Relaxed point defects in Mo3P4O14 (P1)

Each is one defect in a periodic cell, named by the atoms that it adds and removes. Nearby atoms may have rearranged, and its site needn't be the most stable one. Unless it was free, the lattice is the bulk crystal's, which may come from another functional.

One Mo vacancy (Mo17O84P24, net moment 2 μB), relaxed in r2SCAN+U:
125
Lattice="2.3167 6.7526 8.0432 6.6276 20.455 7.9733 -10.3303 13.9558 7.7227" pbc="T T T"
O -0.523 5.204 2.93
O 0.29 8.394 4.722
O -4.657 8.59 4.693
O 1.853 10.713 5.841
O -3.048 10.823 5.778
P -1.506 11.032 5.842
P 3.379 10.814 5.987
P -0.267 8.241 6.106
O -1.349 7.22 6.241
O -0.921 9.688 6.513
O -1.232 12.068 6.905
O -6.339 12.169 6.972
O 3.013 14.753 7.121
O -2.011 15.098 7.123
O 0.836 8.132 7.217
O 3.733 11.697 7.164
Mo -0.418 13.762 7.759
Mo -5.471 13.865 7.787
Mo -1.639 17.025 7.912
Mo -3.841 10.412 7.993
Mo 1.046 10.258 8.086
O 1.086 12.43 8.592
O -3.906 12.556 8.611
O -9.605 15.573 8.567
O -4.661 15.608 8.667
O 3.206 19.46 8.661
O -0.024 15.824 8.752
O -1.579 13.23 9.403
O 3.268 13.368 9.549
O 0.457 20.138 9.454
O 5.522 19.879 9.551
P -0.963 19.782 9.736
P -2.978 12.915 9.824
O -7.602 16.508 9.84
O -2.655 16.551 9.847
P -5.83 19.886 9.801
P 1.867 12.938 9.861
P -8.98 15.762 9.944
P 4.053 19.682 9.896
P -3.962 15.701 10.012
O -1.749 21.156 9.992
O 4.388 23.387 10.012
P 0.77 15.756 10.118
O 2.086 16.474 10.095
P 3.119 22.481 10.125
O 0.997 14.195 10.294
O -6.499 21.188 10.411
O -3.597 14.232 10.458
O 3.576 21.056 10.579
O -5.831 18.85 10.872
O 3.902 18.69 10.999
O -1.148 18.938 10.952
O -4.778 16.218 11.138
O 4.933 16.022 11.2
O 2.197 22.941 11.213
O 7.124 22.915 11.216
O -2.727 23.041 11.182
O -0.132 16.118 11.255
Mo -6.55 17.105 11.754
Mo 0.514 23.928 11.816
Mo -4.473 23.989 11.755
Mo 3.193 16.975 11.855
Mo -1.756 17.177 11.875
Mo 5.438 23.973 11.913
O -8.144 18.153 12.511
O -6.175 25.015 12.451
O -1.194 24.996 12.531
O 1.471 17.994 12.564
O -3.491 18.195 12.623
O -5.067 22.163 12.61
O -0.248 22.172 12.675
O 3.674 24.876 12.664
O 4.831 22.193 12.783
O -3.421 24.388 13.703
O 6.509 24.609 13.738
O -5.707 17.579 13.813
P -1.95 24.827 13.807
P -3.544 28.762 13.811
P -4.194 17.917 13.91
O 1.543 24.146 13.906
O -4.578 29.954 13.945
P -5.701 21.992 13.959
P 7.96 24.316 13.955
P 3.063 24.61 14.008
O -4.348 27.521 14.022
P 1.411 28.88 14.044
O -6.626 20.82 14.104
P -0.787 22.046 14.06
O -1.93 21.104 14.185
O 3.048 21.095 14.186
P 4.299 21.964 14.174
O 0.337 27.836 14.171
O -6.535 23.314 14.278
O 0.759 30.294 14.477
O -1.17 23.578 14.6
O 3.835 23.424 14.724
O -1.826 25.906 14.839
O 3.045 25.745 14.983
O -2.525 28.971 15.026
O -4.028 32.095 14.955
O -4.636 22.03 15.115
O 2.481 28.798 15.166
Mo -5.839 27.487 15.608
Mo -3.697 34.238 15.625
Mo -1.007 27.539 15.752
Mo -4.417 24.074 15.945
Mo 4.014 27.347 15.866
Mo -2.335 30.921 15.867
O -4.999 29.232 16.479
O 0.543 25.956 16.557
O -4.395 26.179 16.641
O -2.186 32.978 16.612
O -0.547 29.61 16.69
O 4.759 29.127 16.807
O -2.131 27.047 17.399
O 0.033 33.91 17.447
O -3.155 30.244 17.813
P -4.506 29.402 17.888
O 1.685 30.208 17.895
P -1.342 33.469 17.853
P 0.325 29.464 17.975
O -2.097 34.729 18.448
O 3.56 32.333 18.862
O -1.346 32.425 18.912
O -0.481 35.684 20.561
